Relaxed surfaces of Cs3LuH6 (P-1)

Miller indices refer to the conventional cell with roughly a = 7.1 Å, b = 12.0 Å, c = 12.0 Å, alpha = 99.8°, beta = 105.0°, gamma = 91.2°. A slab's termination, or an adsorbate's site, needn't be the most stable one. Unless it was free, the lattice is the bulk crystal's, which may come from another functional.

A (-111) slab (24 Cs, 48 H and 8 Lu atoms), relaxed in r2SCAN with the first 34 atoms held:
80
Lattice="12.2637 0 0 -0.1625 13.7939 0 0 0 27.3781" pbc="T T F"
H 5.154 1.92 11.84
H 5.245 5.009 11.899
H 10.799 12.528 11.921
H 7.802 3.464 11.966
Cs 2.155 3.362 12.116
H 7.783 10.196 12.129
H 1.473 13.29 12.103
H 11.845 1.532 12.206
H 1.517 6.59 12.211
Cs 7.774 6.907 12.208
H 5.16 8.815 12.171
H 5.204 11.802 12.237
Cs 7.933 13.768 12.278
H 10.829 6.889 12.477
Cs 2.361 10.334 12.552
Cs 10.479 3.794 13.302
Cs 10.453 10.058 13.473
Cs 3.932 0.23 13.905
Cs 3.906 6.494 14.076
Cs 11.862 13.748 14.827
H 3.556 3.4 14.901
Cs 6.289 10.314 15.1
H 9.019 12.281 15.141
H 6.602 0.093 15.249
H 9.225 1.473 15.207
Cs 6.611 3.381 15.17
H 0.605 3.699 15.167
H 2.54 8.756 15.172
Cs -0.034 6.926 15.263
H 0.486 10.793 15.275
H 6.583 6.825 15.412
H 9.14 5.28 15.479
H 9.231 8.368 15.538
H 3.423 11.554 15.457
Cs 1.554 3.933 8.359
Cs 1.383 9.679 8.571
H 11.135 7.72 9.221
Cs 9.535 3.14 9.293
H 1.541 6.768 9.401
H 0.396 12.17 9.55
H 6.832 1.903 9.579
H 4.2 3.649 9.636
H 7.018 4.941 9.629
Cs 9.672 10.715 9.585
H 10.56 0.401 9.676
Cs 4.598 6.925 9.683
H 1.27 1.393 9.785
H 6.944 8.844 9.815
H 4.174 10.259 9.836
Cs 4.175 13.674 9.762
H 6.84 11.925 9.889
H 11.877 4.844 10.512
Lu 6.034 3.453 10.723
Lu -0.049 6.936 10.839
Lu -0.149 13.78 10.8
Lu 6.015 10.33 10.942
H 0.165 8.991 11.178
H 1.956 1.298 16.2
Lu 8.208 13.752 16.436
Lu 2.17 3.353 16.539
Lu 2.108 10.303 16.578
Lu 8.351 6.835 16.655
H 2.509 5.445 16.866
H 10.211 0.03 17.543
H 7.382 12.158 17.49
H 7.441 1.444 17.563
H 0.851 8.896 17.593
Cs 10.047 10.409 17.617
Cs 9.787 3.363 17.696
H 7.367 5.347 17.75
H 10.185 6.639 17.742
H 3.825 9.888 17.702
H 7.553 8.386 17.799
H 1.563 11.913 17.828
Cs 4.551 13.367 17.793
H 0.58 3.52 17.977
Cs 4.85 7.149 18.085
H 3.25 2.569 18.157
Cs 0.739 0.61 18.807
Cs 0.568 6.356 19.019

A (110) slab (24 Cs, 48 H and 8 Lu atoms), relaxed in r2SCAN with the first 34 atoms held:
80
Lattice="12.023 0 0 0.2004 14.0015 0 0 0 27.3341" pbc="T T F"
H 8.212 3.608 11.571
H 10.734 1.972 11.833
H 5.131 5.6 11.941
H 2.516 7.026 11.934
H 5.104 8.673 11.936
Cs 8.069 6.907 11.961
H 2.329 0.323 12.079
Cs 8.021 0.388 12.169
H 4.93 1.746 12.152
H 10.861 12.185 12.226
H 5.073 12.842 12.151
Cs 2.312 3.796 12.277
H 10.785 5.013 12.373
H 9.625 9.506 12.419
Cs 2.568 10.91 12.441
Cs 6.787 10.741 13.331
Cs 12.05 7.544 13.401
Cs 6.467 3.594 13.933
Cs 11.729 0.397 14.003
Cs 3.925 0.229 14.893
H 8.892 1.633 14.916
H 7.731 6.126 14.961
Cs 4.182 7.343 15.057
H 7.856 12.954 15.108
H 1.564 9.393 15.182
Cs 10.496 10.75 15.165
H 1.621 12.298 15.183
H 4.164 10.815 15.255
H 1.39 2.465 15.398
H 3.978 4.113 15.4
Cs 10.448 4.231 15.373
H 1.362 5.538 15.393
H 7.782 9.166 15.502
H 10.304 7.53 15.763
Cs 8.66 13.649 8.38
Cs 1.608 10.714 8.458
H 9.322 9.588 9.343
H 11.068 12.04 9.279
H 9.515 2.183 9.37
Cs 6.268 10.097 9.394
Cs 0.414 6.616 9.485
Cs 5.878 3.762 9.562
H 3.328 5.613 9.623
H 5.996 7.128 9.646
H 3.396 8.71 9.569
H 5.916 0.303 9.711
Cs 0.435 0.797 9.705
H 9.67 5.398 9.699
H 3.327 12.731 9.727
H 3.286 1.861 9.776
H 0.076 3.734 10.042
Lu 4.218 7.122 10.74
H 8.431 11.789 10.725
Lu 4.111 0.279 10.832
Lu 10.139 3.682 10.778
H 12.112 9.68 10.754
Lu 10.267 10.736 10.804
Lu 8.249 0.403 16.53
Lu 2.382 10.86 16.502
H 6.404 1.458 16.58
Lu 2.275 4.016 16.594
Lu 8.377 7.456 16.557
H 10.285 13.351 16.609
H 6.417 7.404 17.292
H 8.846 5.74 17.635
H 3.208 9.277 17.558
Cs 6.058 10.341 17.629
H 0.578 10.836 17.623
H 3.366 12.408 17.607
H 0.497 4.01 17.688
H 3.165 5.525 17.711
H 3.097 2.428 17.765
Cs 6.079 4.522 17.85
Cs 0.616 7.376 17.772
Cs 0.225 1.041 17.94
H 9.194 1.55 17.991
H 9.002 8.955 17.964
H 7.649 13.1 18.055
Cs 4.885 0.425 18.876
Cs 10.057 11.49 18.954

A (001) slab (12 Cs, 24 H and 4 Lu atoms), relaxed in r2SCAN with the first 17 atoms held:
40
Lattice="7.083 0 0 -0.2041 11.9574 0 0 0 27.7778" pbc="T T F"
H 3.535 11.747 11.587
H 2.091 3.222 11.692
H 5.553 9.416 11.764
Cs 3.817 5.961 12.286
H 2.664 9.032 12.336
Cs 0.581 11.623 12.394
H 6.498 4.395 12.573
Cs 4.414 2.029 13.234
Cs 0.302 7.546 13.252
H 2.132 0.681 15.122
Cs 3.914 9.782 15.12
H 6.191 0.661 15.242
H 2.315 6.583 15.245
H 5.276 6.827 15.163
H 0.518 10.005 15.172
Cs 0.626 3.761 15.319
H 3.824 4.1 15.26
Cs 3.214 5.565 8.396
H 1.301 3.471 8.885
Cs -0.072 8.473 9.229
H 4.955 10.637 9.191
Cs 3.872 1.491 9.281
H 1.996 10.424 9.746
H 5.543 4.511 9.785
H 3.889 7.947 9.81
H 1.087 5.846 10.58
Lu 0.278 3.85 10.704
Lu 3.756 9.86 10.719
H 6.446 1.994 10.937
Lu 3.917 5.846 16.448
Lu 0.457 11.737 16.423
Cs 0.372 7.565 17.342
Cs 3.97 2.071 17.447
H 5.552 4.986 17.411
H 2.049 10.853 17.525
H 0.784 1.497 17.585
H 2.429 5.008 17.635
H 3.9 7.659 17.562
H 6.076 10.721 17.596
Cs 3.984 9.857 19.284

A (112) slab (36 Cs, 72 H and 12 Lu atoms), relaxed in r2SCAN with the first 42 atoms held:
120
Lattice="14.0029 0 0 -6.8029 19.5456 0 0 0 26.6881" pbc="T T F"
H 8.836 4.365 11.433
H 7.767 0.36 11.723
H 8.103 9.839 11.782
H 5.197 9.851 11.792
H 0.937 0.295 11.858
H -2.043 9.596 11.867
H 1.029 9.652 11.913
H 5.743 17.967 12.121
H 4.726 0.049 12.165
H 12.243 1.378 12.406
H -0.211 17.407 12.816
Cs 6.287 4.754 12.986
Cs 3.229 12.025 13.013
Cs -3.508 17.023 13.02
Cs -3.888 12.054 13.237
Cs 3.011 16.938 13.215
Cs -0.565 4.224 13.345
H -0.528 7.478 13.331
H 6.77 7.636 13.266
Lu 6.648 9.74 13.326
Cs 6.68 15.137 13.343
Lu -0.344 19.453 13.344
Lu 6.657 19.453 13.344
Lu -0.533 9.621 13.362
H -0.655 11.725 13.422
H 6.643 11.883 13.358
Cs 3.104 2.423 13.474
Cs 10.002 7.307 13.451
Cs 9.623 2.338 13.668
Cs 2.886 7.335 13.675
Cs -0.172 14.607 13.702
H 6.326 1.954 13.872
H -6.128 17.983 14.282
H 1.388 19.312 14.524
H 0.371 1.394 14.567
H 5.086 9.709 14.775
H 8.158 9.764 14.821
H 5.177 19.066 14.831
H -1.988 9.522 14.906
H 0.918 9.51 14.896
H -1.653 19.001 14.966
H -2.722 14.996 15.255
H 11.825 5.177 8.627
H 8.438 5.143 8.694
H 8.565 14.343 8.661
H -2.05 14.448 8.677
H 1.436 14.44 8.71
H 4.885 14.435 8.673
H 2.364 3.198 8.846
H 5.015 5.067 8.825
H 2.144 6.47 9.067
Cs 6.911 2.789 9.415
H 10.22 2.769 9.409
Cs 6.767 16.48 9.528
Cs -0.526 2.911 9.606
Cs 10.137 9.717 9.587
Lu 10.15 4.855 9.822
Cs 3.126 9.194 9.819
Lu 3.165 14.458 9.829
Lu -3.747 14.565 9.844
Cs -0.258 16.562 9.835
Cs 3.116 0.457 9.853
Lu 3.226 4.842 9.859
H -3.777 16.727 9.851
Cs 6.82 7.153 10.026
H 3.122 12.318 9.98
H 3.133 16.596 9.975
Cs -0.325 12.485 10.147
H -3.716 12.485 10.18
Cs 6.665 12.472 10.189
H 9.994 6.918 10.303
Cs -0.55 7.002 10.302
Cs 3.601 19.543 10.36
H 4.307 3.352 10.935
H 4.119 6.273 11.164
H 1.628 4.622 11.286
H 11.649 4.791 11.278
H 4.556 14.415 11.437
H -2.313 14.63 11.444
H 8.799 14.683 11.4
H 1.777 14.462 11.464
H 8.428 4.73 15.244
H 4.338 4.899 15.224
H 11.319 4.677 15.288
H 1.559 4.945 15.251
H 8.469 14.57 15.41
H 4.487 14.739 15.403
H 1.996 13.088 15.524
H 1.808 16.009 15.753
Cs -4.289 19.363 16.328
H -3.879 12.443 16.385
Cs 6.665 12.359 16.387
Cs -0.55 6.889 16.499
Cs 6.44 6.876 16.541
H 9.83 6.876 16.508
H 2.982 2.765 16.713
H 2.993 7.043 16.708
Cs -0.705 12.208 16.662
H 9.892 2.634 16.837
Lu 9.862 4.796 16.844
Lu 2.889 14.518 16.829
Cs 2.998 18.904 16.836
Cs 6.373 2.799 16.853
Lu 2.949 4.903 16.859
Cs 2.989 10.167 16.869
Lu -4.035 14.505 16.866
Cs 9.981 9.644 17.101
Cs 6.641 16.45 17.082
Cs -0.652 2.881 17.16
H -4.106 16.592 17.279
Cs -0.797 16.572 17.274
H 3.971 12.891 17.621
H 3.751 16.163 17.842
H 1.1 14.294 17.864
H 1.23 4.926 18.015
H 4.679 4.921 17.978
H 8.165 4.913 18.011
H 11.552 5.017 18.028
H -2.323 14.218 17.994
H 8.293 14.183 18.061

A (-111) slab (36 Cs, 72 H and 12 Lu atoms), relaxed in r2SCAN with the first 44 atoms held:
120
Lattice="12.2637 0 0 -0.1625 13.7939 0 0 0 33.0935" pbc="T T F"
Cs 10.479 3.794 13.302
Cs 10.453 10.058 13.473
Cs 3.932 0.23 13.905
Cs 3.906 6.494 14.076
Cs 11.862 13.748 14.827
H 3.556 3.4 14.901
Cs 6.289 10.314 15.1
H 9.019 12.281 15.141
H 6.602 0.093 15.249
H 9.225 1.473 15.207
Cs 6.611 3.381 15.17
H 0.605 3.699 15.167
H 2.54 8.756 15.172
Cs -0.034 6.926 15.263
H 0.486 10.793 15.275
H 6.583 6.825 15.412
H 9.14 5.28 15.479
H 9.231 8.368 15.538
H 3.423 11.554 15.457
H 2.053 1.278 16.368
Lu 8.192 13.746 16.44
Lu 2.203 3.392 16.547
Lu 2.121 10.289 16.547
H 2.352 5.506 16.726
Lu 8.314 6.831 16.654
H 7.529 1.503 17.614
H 0.819 9.023 17.637
H 7.276 12.209 17.555
H 9.924 13.753 17.682
H 10.067 6.691 17.844
H 3.756 9.784 17.819
Cs 4.277 13.651 17.831
H 3.8 3.085 17.926
Cs 10.057 3.402 17.924
H 7.444 5.31 17.887
H 1.703 11.821 17.921
H 7.488 8.296 17.953
Cs 10.217 10.263 17.994
H 0.849 3.384 18.193
Cs 4.644 6.829 18.267
Cs 0.499 0.289 19.017
Cs 0.473 6.553 19.188
Cs 6.054 10.519 19.621
Cs 6.19 2.989 19.792
Cs 1.64 4.009 8.324
Cs 1.462 9.641 8.616
H 11.282 7.804 9.211
Cs 9.647 2.806 9.433
H 10.531 13.669 9.381
H 1.671 6.749 9.502
H 1.114 1.509 9.624
Cs 9.619 10.581 9.579
H 6.828 1.785 9.701
H 4.242 3.658 9.7
H 1.088 12.256 9.711
H 7.106 4.865 9.778
Cs 4.698 6.865 9.799
Cs 4.123 13.663 9.77
H 4.168 10.153 9.908
H 6.807 11.864 9.865
H 6.995 8.83 9.953
H 11.865 4.824 10.391
Lu -0.059 13.746 10.653
Lu 6.052 3.375 10.813
Lu -0.006 6.879 10.839
Lu 5.985 10.327 11.003
H 0.34 8.892 11.297
H 11.387 1.43 11.81
H 5.047 1.931 11.937
H 11.196 12.347 11.858
H 1.632 0.016 12.126
H 7.771 3.207 12.056
H 5.367 4.909 12.088
Cs 2.116 3.275 12.178
H 7.735 10.37 12.197
H 5.145 11.842 12.229
Cs 8.005 13.726 12.212
H 1.347 6.283 12.348
Cs 7.805 6.872 12.319
H 10.769 6.863 12.331
H 5.224 8.809 12.303
Cs 2.296 10.584 12.589
Cs 1.947 9.993 20.505
H 3.058 0.5 20.746
H 11.282 11.768 20.791
H 5.737 13.714 20.762
Cs 8.701 13.705 20.775
Cs 2.289 3.508 20.915
Cs 8.501 6.852 20.882
H 11.362 8.735 20.865
H 8.771 10.207 20.897
H 11.302 1.874 21.006
H 8.898 3.576 21.037
H 2.773 6.768 20.967
H 11.622 4.853 21.156
H 5.31 8.23 21.235
H 5.282 5.353 21.284
H 3.903 11.685 21.797
Lu 10.521 10.25 22.091
Lu 10.617 3.408 22.28
Lu 4.248 13.699 22.255
Lu 4.302 6.831 22.44
H 4.804 1.959 22.703
H 9.512 11.747 23.14
H 9.7 8.713 23.229
H 0.075 10.424 23.186
H 9.563 1.918 23.316
Cs 0.12 6.914 23.324
Cs 11.809 13.712 23.294
H 0.163 3.125 23.394
H 9.841 4.998 23.392
H 3.155 8.321 23.383
H 3.291 5.274 23.47
Cs 6.887 9.996 23.514
H 2.735 0.035 23.592
Cs 7.021 3.977 23.661
H 5.976 6.908 23.712
H 5.224 12.773 23.882
Cs 2.781 10.937 24.478
Cs 2.765 2.774 24.77

A (110) slab (36 Cs, 72 H and 12 Lu atoms), relaxed in r2SCAN with the first 44 atoms held:
120
Lattice="12.023 0 0 0.2004 14.0015 0 0 0 33.0775" pbc="T T F"
Cs 6.787 10.741 13.331
Cs 12.05 7.544 13.401
Cs 6.467 3.594 13.933
Cs 11.729 0.397 14.003
Cs 3.925 0.229 14.893
H 8.892 1.633 14.916
H 7.731 6.126 14.961
Cs 4.182 7.343 15.057
H 7.856 12.954 15.108
H 1.564 9.393 15.182
Cs 10.496 10.75 15.165
H 1.621 12.298 15.183
H 4.164 10.815 15.255
H 1.39 2.465 15.398
H 3.978 4.113 15.4
Cs 10.448 4.231 15.373
H 1.362 5.538 15.393
H 7.782 9.166 15.502
H 10.304 7.53 15.763
H 6.328 1.366 16.422
Lu 8.236 0.425 16.539
Lu 8.337 7.426 16.539
Lu 2.412 10.836 16.489
Lu 2.239 4.015 16.589
H 10.345 13.485 16.655
H 6.369 7.321 17.314
H 8.891 5.685 17.576
H 3.288 9.313 17.685
Cs 6.225 10.62 17.705
H 0.672 10.739 17.677
H 3.26 12.386 17.68
H 0.486 4.036 17.822
H 3.03 2.553 17.894
Cs 6.178 4.101 17.912
H 3.087 5.459 17.896
H 8.817 1.897 17.969
Cs 0.468 7.509 18.02
H 8.942 8.725 18.117
Cs 0.525 0.621 18.185
H 7.781 13.218 18.162
Cs 4.743 0.453 19.074
Cs 10.206 11.257 19.144
Cs 9.886 4.11 19.747
Cs 4.624 7.307 19.677
Cs 8.623 13.595 8.293
Cs 1.597 10.683 8.378
H 11.011 11.942 9.113
H 9.517 5.225 9.467
Cs 0.293 6.574 9.461
H 9.124 9.494 9.512
Cs 6.091 10.293 9.502
H 5.908 0.179 9.606
H 9.485 1.923 9.584
Cs 5.789 3.795 9.611
H 5.864 7.183 9.62
H 3.295 8.749 9.632
H 3.339 12.654 9.675
H 3.269 1.798 9.799
H 12.005 3.62 9.801
H 3.198 5.626 9.773
Cs 0.393 0.649 9.853
H 12.045 9.6 10.609
Lu 10.108 3.641 10.685
Lu 10.26 10.739 10.747
H 8.485 11.888 10.726
Lu 4.147 0.188 10.784
Lu 4.138 7.183 10.8
H 8.203 3.649 11.593
Cs 8.118 6.959 11.667
H 5.064 8.726 11.949
H 10.906 2.245 12.027
H 10.862 5.147 11.994
H 5.078 5.7 12.001
H 2.445 0.242 12.081
H 5.06 1.606 12.073
H 2.518 7.179 12.118
H 11.09 12.164 12.09
H 5.082 12.706 12.069
Cs 8.043 0.479 12.19
Cs 2.201 3.76 12.176
H 9.669 9.623 12.425
Cs 2.519 10.834 12.442
Cs 2.131 4.017 20.635
H 7.004 5.228 20.653
Cs 8.429 0.37 20.888
Cs 2.449 11.091 20.902
H 2.004 0.608 20.996
H 11.591 2.145 21.008
H 5.583 2.687 20.987
H 2.132 7.672 20.96
H 11.614 13.245 21.005
H 11.609 6.126 21.129
H 11.595 9.152 21.077
H 5.811 9.704 21.084
H 5.767 12.606 21.05
Cs 8.555 7.892 21.411
H 8.47 11.202 21.484
Lu 0.303 0.662 22.294
Lu 6.413 4.113 22.331
Lu 0.512 7.668 22.277
H 8.188 2.963 22.351
Lu 6.565 11.21 22.393
H 4.628 5.251 22.469
Cs 4.057 0.201 23.225
H 1.452 9.225 23.304
H 4.668 11.231 23.276
H 1.381 13.053 23.278
H 1.311 2.197 23.402
H 1.356 6.102 23.445
H 10.565 0.671 23.472
H 10.809 7.669 23.457
Cs 10.884 11.056 23.467
H 7.188 12.928 23.494
Cs 10.583 4.558 23.576
H 7.549 5.358 23.565
Cs 4.357 8.277 23.616
H 7.156 9.626 23.61
H 5.662 2.909 23.964
Cs 3.053 4.168 24.699
Cs 8.05 1.256 24.785
